Relaxed structures from a DFT study of the etch step (*Si)2Si(OH)2 + OH(g) → (*Si)Si(OH)3 + *Si• (OH• breaking the Si-Si back bond; once the site has reacted with 1 H2O) on Si(100)-(2×1), with one H on each dimer atom

They can include metastable forms and reference structures, such as a clean host or a free molecule. Learned potentials proposed many of the starting structures, and made any amorphous part.

A slab (H27O3Si56, net moment 1 μB), relaxed in r2SCAN+rVV10 with the first 32 atoms held:
86
Lattice="10.8715 0 0 0 10.8715 0 0 0 25" pbc="T T F"
H 0.806 0.806 6.005
H 6.239 0.804 6
H 1.912 1.912 6.005
H 7.35 1.914 6
H 3.524 3.524 6.005
H 8.957 3.522 6
H 4.63 4.63 6.005
H 10.068 4.632 6
H 0.804 6.239 6
H 6.242 6.242 6.005
H 7.348 7.348 6.005
H 1.914 7.35 6
H 3.522 8.957 6
H 8.959 8.959 6.005
H 4.632 10.068 6
H 10.066 10.066 6.005
Si 0 0 6.928
Si 5.436 0 6.928
Si 2.718 2.718 6.928
Si 8.154 2.718 6.928
Si 0 5.436 6.928
Si 5.436 5.436 6.928
Si 2.718 8.154 6.928
Si 8.154 8.154 6.928
Si 4.077 1.359 8.287
Si 9.513 1.359 8.287
Si 1.359 4.077 8.287
Si 6.795 4.077 8.287
Si 4.077 6.795 8.287
Si 9.513 6.795 8.287
Si 1.359 9.513 8.287
Si 6.795 9.513 8.287
Si 8.128 0.02 9.636
Si 5.463 2.695 9.646
Si 10.869 2.737 9.639
Si 8.158 5.416 9.64
Si 2.691 5.466 9.644
Si 0.037 8.126 9.647
Si 5.414 8.162 9.645
Si 2.737 10.854 9.648
Si 1.388 1.385 10.95
Si 4.072 4.089 10.922
Si 9.516 9.514 10.901
Si 9.518 4.086 11.034
Si 6.775 6.786 10.96
Si 6.788 1.346 11.081
Si 1.375 6.795 11.104
Si 4.064 9.487 11.062
Si 10.852 0.028 12.21
Si 8.172 8.146 12.226
Si 2.769 2.748 12.29
Si 5.442 5.377 12.269
Si 8.182 2.725 12.422
Si 10.853 5.429 12.448
Si 2.726 8.168 12.513
Si 5.415 10.825 12.451
Si 9.568 1.293 13.704
Si 4.015 1.375 13.737
Si 1.393 4.006 13.697
Si 6.771 4.122 13.718
Si 9.464 6.875 13.72
Si 6.866 9.411 13.696
Si 1.252 9.626 13.691
Si 3.739 7.249 14.496
Si 2.166 0.52 14.943
Si 0.473 2.226 14.928
Si 7.703 5.902 14.933
Si 10.346 8.698 14.92
Si 8.637 10.371 14.903
Si 5.634 2.518 14.998
Si 6.035 7.613 14.981
Si 2.467 5.391 15.247
H 6.658 1.507 15.388
O 3.082 8.277 15.691
O 1.158 6.164 15.884
H 3.702 8.819 16.187
H 2.521 0.152 16.345
H 0.094 2.617 16.316
H 5.166 3.044 16.315
H 8.071 5.529 16.33
H 10.682 8.414 16.344
H 8.269 10.731 16.304
H 3.972 4.111 16.388
H 1.376 6.978 16.356
H 5.935 8.075 16.408
O 3.157 4.61 16.513

A slab (H27O3Si56, net moment 1 μB), relaxed in r2SCAN+rVV10 with the first 32 atoms held:
86
Lattice="10.8715 0 0 0 10.8715 0 0 0 25" pbc="T T F"
H 0.806 0.806 6.005
H 6.239 0.804 6
H 1.912 1.912 6.005
H 7.35 1.914 6
H 3.524 3.524 6.005
H 8.957 3.522 6
H 4.63 4.63 6.005
H 10.068 4.632 6
H 0.804 6.239 6
H 6.242 6.242 6.005
H 7.348 7.348 6.005
H 1.914 7.35 6
H 3.522 8.957 6
H 8.959 8.959 6.005
H 4.632 10.068 6
H 10.066 10.066 6.005
Si 0 0 6.928
Si 5.436 0 6.928
Si 2.718 2.718 6.928
Si 8.154 2.718 6.928
Si 0 5.436 6.928
Si 5.436 5.436 6.928
Si 2.718 8.154 6.928
Si 8.154 8.154 6.928
Si 4.077 1.359 8.287
Si 9.513 1.359 8.287
Si 1.359 4.077 8.287
Si 6.795 4.077 8.287
Si 4.077 6.795 8.287
Si 9.513 6.795 8.287
Si 1.359 9.513 8.287
Si 6.795 9.513 8.287
Si 2.731 0 9.641
Si 8.13 0.024 9.635
Si 5.462 2.691 9.634
Si 10.869 2.736 9.645
Si 8.156 5.422 9.643
Si 2.691 5.46 9.636
Si 0.027 8.126 9.628
Si 5.422 8.151 9.638
Si 4.082 4.08 10.894
Si 9.516 9.506 10.892
Si 1.388 1.401 10.97
Si 9.523 4.077 11.042
Si 6.763 6.761 10.959
Si 4.073 9.512 11.013
Si 6.795 1.36 11.069
Si 1.358 6.797 11.066
Si 10.868 0.002 12.199
Si 8.153 8.148 12.194
Si 2.795 2.768 12.291
Si 5.402 5.367 12.287
Si 8.174 2.733 12.432
Si 10.847 5.455 12.448
Si 2.703 8.198 12.414
Si 5.426 10.835 12.412
Si 1.279 3.905 13.641
Si 4.168 6.822 13.649
Si 9.541 1.25 13.67
Si 4.026 1.361 13.706
Si 6.759 4.121 13.739
Si 9.412 6.871 13.694
Si 6.883 9.448 13.66
Si 1.269 9.585 13.685
Si 2.213 0.468 14.918
Si 0.46 2.105 14.881
Si 7.64 5.957 14.931
Si 5.978 7.696 14.891
Si 10.322 8.674 14.88
Si 8.632 10.36 14.905
Si 5.575 2.535 15.002
O 1.986 4.76 15.148
H 6.57 1.567 15.547
Si 3.122 6.046 15.545
H 1.583 4.358 15.938
H 1.662 7.747 15.937
H 4.916 3.079 16.231
H 2.563 0.1 16.323
H 0.137 2.608 16.262
H 8.024 5.607 16.333
H 5.553 8.082 16.268
H 10.689 8.314 16.288
H 8.276 10.72 16.308
O 2.275 7.146 16.375
H 4.586 4.631 16.508
O 4.037 5.399 16.715

A slab (H27O3Si56, net moment 1 μB), relaxed in r2SCAN+rVV10 with the first 32 atoms held:
86
Lattice="10.8715 0 0 0 10.8715 0 0 0 25" pbc="T T F"
H 0.806 0.806 6.005
H 6.239 0.804 6
H 1.912 1.912 6.005
H 7.35 1.914 6
H 3.524 3.524 6.005
H 8.957 3.522 6
H 4.63 4.63 6.005
H 10.068 4.632 6
H 0.804 6.239 6
H 6.242 6.242 6.005
H 7.348 7.348 6.005
H 1.914 7.35 6
H 3.522 8.957 6
H 8.959 8.959 6.005
H 4.632 10.068 6
H 10.066 10.066 6.005
Si 0 0 6.928
Si 5.436 0 6.928
Si 2.718 2.718 6.928
Si 8.154 2.718 6.928
Si 0 5.436 6.928
Si 5.436 5.436 6.928
Si 2.718 8.154 6.928
Si 8.154 8.154 6.928
Si 4.077 1.359 8.287
Si 9.513 1.359 8.287
Si 1.359 4.077 8.287
Si 6.795 4.077 8.287
Si 4.077 6.795 8.287
Si 9.513 6.795 8.287
Si 1.359 9.513 8.287
Si 6.795 9.513 8.287
Si 8.124 0.024 9.65
Si 5.461 2.695 9.64
Si 10.869 2.739 9.649
Si 8.173 5.41 9.639
Si 2.677 5.466 9.648
Si 0.017 8.132 9.635
Si 5.43 8.152 9.649
Si 2.734 10.868 9.635
Si 4.067 4.073 10.902
Si 9.524 9.509 10.926
Si 1.395 1.389 10.958
Si 6.792 6.741 10.969
Si 4.075 9.512 11.023
Si 6.795 1.37 11.09
Si 9.52 4.087 11.057
Si 1.324 6.801 11.088
Si 0.006 0.021 12.228
Si 8.12 8.179 12.221
Si 2.768 2.758 12.301
Si 5.383 5.385 12.28
Si 2.694 8.201 12.416
Si 5.412 10.848 12.432
Si 8.18 2.752 12.461
Si 10.825 5.445 12.493
Si 4.106 6.796 13.649
Si 9.594 1.303 13.713
Si 4.02 1.38 13.74
Si 1.421 4.037 13.733
Si 6.712 4.114 13.745
Si 6.863 9.458 13.705
Si 1.266 9.589 13.704
Si 9.681 6.502 14.344
Si 2.198 0.487 14.941
Si 0.519 2.217 14.936
Si 5.853 7.72 14.905
Si 8.659 10.374 14.909
H 6.749 1.376 15.024
Si 5.686 2.429 15.018
Si 2.813 5.446 15.036
Si 7.467 5.977 14.971
Si 10.36 8.693 14.961
O 10.379 5.544 15.605
O 3.935 4.575 15.884
H 0.999 6.135 16.094
O 1.953 6.365 16.076
H 2.563 0.101 16.337
H 0.141 2.568 16.339
H 9.761 5.334 16.313
H 5.461 8.098 16.293
H 8.294 10.726 16.312
H 7.669 5.582 16.409
H 10.784 8.55 16.39
H 5.423 2.668 16.457
H 3.648 4.194 16.719

A slab (H27O3Si56, net moment 1 μB), relaxed in r2SCAN+rVV10 with the first 32 atoms held:
86
Lattice="10.8715 0 0 0 10.8715 0 0 0 25" pbc="T T F"
H 0.806 0.806 6.005
H 6.239 0.804 6
H 1.912 1.912 6.005
H 7.35 1.914 6
H 3.524 3.524 6.005
H 8.957 3.522 6
H 4.63 4.63 6.005
H 10.068 4.632 6
H 0.804 6.239 6
H 6.242 6.242 6.005
H 7.348 7.348 6.005
H 1.914 7.35 6
H 3.522 8.957 6
H 8.959 8.959 6.005
H 4.632 10.068 6
H 10.066 10.066 6.005
Si 0 0 6.928
Si 5.436 0 6.928
Si 2.718 2.718 6.928
Si 8.154 2.718 6.928
Si 0 5.436 6.928
Si 5.436 5.436 6.928
Si 2.718 8.154 6.928
Si 8.154 8.154 6.928
Si 4.077 1.359 8.287
Si 9.513 1.359 8.287
Si 1.359 4.077 8.287
Si 6.795 4.077 8.287
Si 4.077 6.795 8.287
Si 9.513 6.795 8.287
Si 1.359 9.513 8.287
Si 6.795 9.513 8.287
Si 8.124 0.024 9.637
Si -0.001 2.735 9.639
Si 5.463 2.695 9.648
Si 8.157 5.416 9.64
Si 2.692 5.464 9.644
Si 0.035 8.128 9.645
Si 5.417 8.158 9.645
Si 2.739 10.853 9.645
Si 1.395 1.385 10.949
Si 4.073 4.09 10.926
Si 9.514 9.516 10.898
Si 9.509 4.077 11.032
Si 6.772 6.778 10.967
Si 6.787 1.35 11.088
Si 1.375 6.798 11.098
Si 4.073 9.492 11.056
Si 10.85 0.032 12.204
Si 8.17 8.149 12.223
Si 2.774 2.745 12.295
Si 5.441 5.37 12.286
Si 8.173 2.732 12.437
Si 10.841 5.433 12.432
Si 2.728 8.179 12.497
Si 5.412 10.831 12.456
Si 9.567 1.29 13.706
Si 1.375 4.012 13.674
Si 9.456 6.87 13.712
Si 6.871 9.416 13.696
Si 1.251 9.627 13.675
Si 4.029 1.388 13.757
Si 6.752 4.111 13.753
Si 3.734 7.259 14.477
Si 2.165 0.53 14.925
Si 0.471 2.232 14.923
Si 7.692 5.909 14.932
Si 10.364 8.68 14.914
Si 8.652 10.357 14.91
Si 5.694 2.448 15.034
Si 6.027 7.626 14.981
H 6.763 1.403 15.081
Si 2.556 5.326 15.184
O 3.047 8.201 15.723
O 3.491 4.231 15.995
H 3.46 9.038 15.956
O 1.432 5.994 16.188
H 2.516 0.131 16.325
H 0.102 2.621 16.315
H 8.069 5.557 16.333
H 10.736 8.348 16.32
H 8.29 10.711 16.314
H 1.619 6.914 16.419
H 5.93 8.081 16.409
H 5.432 2.758 16.459
H 3.965 4.532 16.775

A slab (H27O3Si56, net moment 1 μB), relaxed in r2SCAN+rVV10 with the first 32 atoms held:
86
Lattice="10.8715 0 0 0 10.8715 0 0 0 25" pbc="T T F"
H 0.806 0.806 6.005
H 6.239 0.804 6
H 1.912 1.912 6.005
H 7.35 1.914 6
H 3.524 3.524 6.005
H 8.957 3.522 6
H 4.63 4.63 6.005
H 10.068 4.632 6
H 0.804 6.239 6
H 6.242 6.242 6.005
H 7.348 7.348 6.005
H 1.914 7.35 6
H 3.522 8.957 6
H 8.959 8.959 6.005
H 4.632 10.068 6
H 10.066 10.066 6.005
Si 0 0 6.928
Si 5.436 0 6.928
Si 2.718 2.718 6.928
Si 8.154 2.718 6.928
Si 0 5.436 6.928
Si 5.436 5.436 6.928
Si 2.718 8.154 6.928
Si 8.154 8.154 6.928
Si 4.077 1.359 8.287
Si 9.513 1.359 8.287
Si 1.359 4.077 8.287
Si 6.795 4.077 8.287
Si 4.077 6.795 8.287
Si 9.513 6.795 8.287
Si 1.359 9.513 8.287
Si 6.795 9.513 8.287
Si 2.73 0 9.641
Si 8.13 0.024 9.635
Si 5.463 2.691 9.634
Si 10.869 2.736 9.645
Si 8.156 5.423 9.643
Si 2.691 5.46 9.636
Si 0.027 8.126 9.628
Si 5.422 8.151 9.637
Si 4.082 4.08 10.894
Si 9.516 9.506 10.891
Si 1.388 1.401 10.971
Si 9.522 4.077 11.042
Si 6.763 6.761 10.958
Si 4.073 9.512 11.012
Si 6.795 1.36 11.069
Si 1.358 6.797 11.065
Si 10.868 0.002 12.199
Si 8.153 8.148 12.194
Si 2.797 2.768 12.291
Si 5.402 5.367 12.286
Si 8.174 2.733 12.432
Si 10.847 5.455 12.447
Si 2.703 8.198 12.413
Si 5.427 10.835 12.411
Si 1.277 3.906 13.64
Si 4.169 6.822 13.647
Si 9.542 1.251 13.67
Si 4.027 1.361 13.706
Si 6.759 4.121 13.738
Si 9.412 6.871 13.693
Si 6.884 9.447 13.66
Si 1.27 9.585 13.685
Si 2.214 0.468 14.918
Si 0.461 2.105 14.882
Si 7.641 5.956 14.931
Si 5.979 7.695 14.89
Si 10.323 8.673 14.88
Si 8.633 10.359 14.904
Si 5.576 2.534 15.001
O 1.979 4.772 15.148
H 6.573 1.566 15.542
Si 3.123 6.05 15.545
H 1.57 4.376 15.939
H 1.673 7.756 15.939
H 4.918 3.073 16.233
H 2.564 0.101 16.323
H 0.138 2.606 16.263
H 8.024 5.606 16.332
H 5.553 8.081 16.267
H 10.69 8.311 16.287
H 8.277 10.718 16.308
O 2.285 7.155 16.377
H 4.585 4.63 16.504
O 4.038 5.398 16.713

A slab (H27O3Si56, net moment 1 μB), relaxed in r2SCAN+rVV10 with the first 32 atoms held:
86
Lattice="10.8715 0 0 0 10.8715 0 0 0 25" pbc="T T F"
H 0.806 0.806 6.005
H 6.239 0.804 6
H 1.912 1.912 6.005
H 7.35 1.914 6
H 3.524 3.524 6.005
H 8.957 3.522 6
H 4.63 4.63 6.005
H 10.068 4.632 6
H 0.804 6.239 6
H 6.242 6.242 6.005
H 7.348 7.348 6.005
H 1.914 7.35 6
H 3.522 8.957 6
H 8.959 8.959 6.005
H 4.632 10.068 6
H 10.066 10.066 6.005
Si 0 0 6.928
Si 5.436 0 6.928
Si 2.718 2.718 6.928
Si 8.154 2.718 6.928
Si 0 5.436 6.928
Si 5.436 5.436 6.928
Si 2.718 8.154 6.928
Si 8.154 8.154 6.928
Si 4.077 1.359 8.287
Si 9.513 1.359 8.287
Si 1.359 4.077 8.287
Si 6.795 4.077 8.287
Si 4.077 6.795 8.287
Si 9.513 6.795 8.287
Si 1.359 9.513 8.287
Si 6.795 9.513 8.287
Si 8.13 0.02 9.64
Si 0 2.735 9.647
Si 5.455 2.689 9.642
Si 8.171 5.415 9.632
Si 2.69 5.459 9.646
Si 0.023 8.124 9.639
Si 5.415 8.164 9.645
Si 2.729 0.009 9.657
Si 4.078 4.078 10.916
Si 6.794 6.777 10.932
Si 9.514 9.507 10.907
Si 1.395 1.417 10.993
Si 9.517 4.077 11.039
Si 6.785 1.348 11.078
Si 1.346 6.785 11.086
Si 4.06 9.504 11.051
Si 8.15 8.15 12.234
Si 0.009 10.864 12.217
Si 5.427 5.4 12.251
Si 8.18 2.716 12.429
Si 2.772 2.806 12.359
Si 10.83 5.427 12.469
Si 2.713 8.154 12.461
Si 5.416 10.837 12.459
Si 9.554 1.244 13.68
Si 6.776 4.13 13.697
Si 4.176 6.754 13.653
Si 9.424 6.869 13.733
Si 6.843 9.412 13.72
Si 1.276 9.574 13.712
Si 4.027 1.392 13.754
Si 1.356 4.052 13.799
Si 2.193 0.486 14.941
Si 0.454 2.151 14.896
Si 7.642 5.935 14.948
Si 5.918 7.617 14.944
Si 10.343 8.672 14.931
Si 8.63 10.353 14.921
Si 5.512 2.683 15.035
O 2.166 6.761 15.678
H 6.437 1.775 15.774
Si 1.66 5.204 15.828
H 4.827 3.479 16.098
H 2.535 0.114 16.347
H 0.056 2.473 16.303
H 8.003 5.548 16.343
H 5.537 8.011 16.333
H 10.699 8.344 16.344
H 8.277 10.75 16.316
O 0.146 5.365 16.444
H 1.846 7.361 16.361
H 3.366 4 16.685
H 10.617 4.57 16.806
O 2.498 4.341 16.931
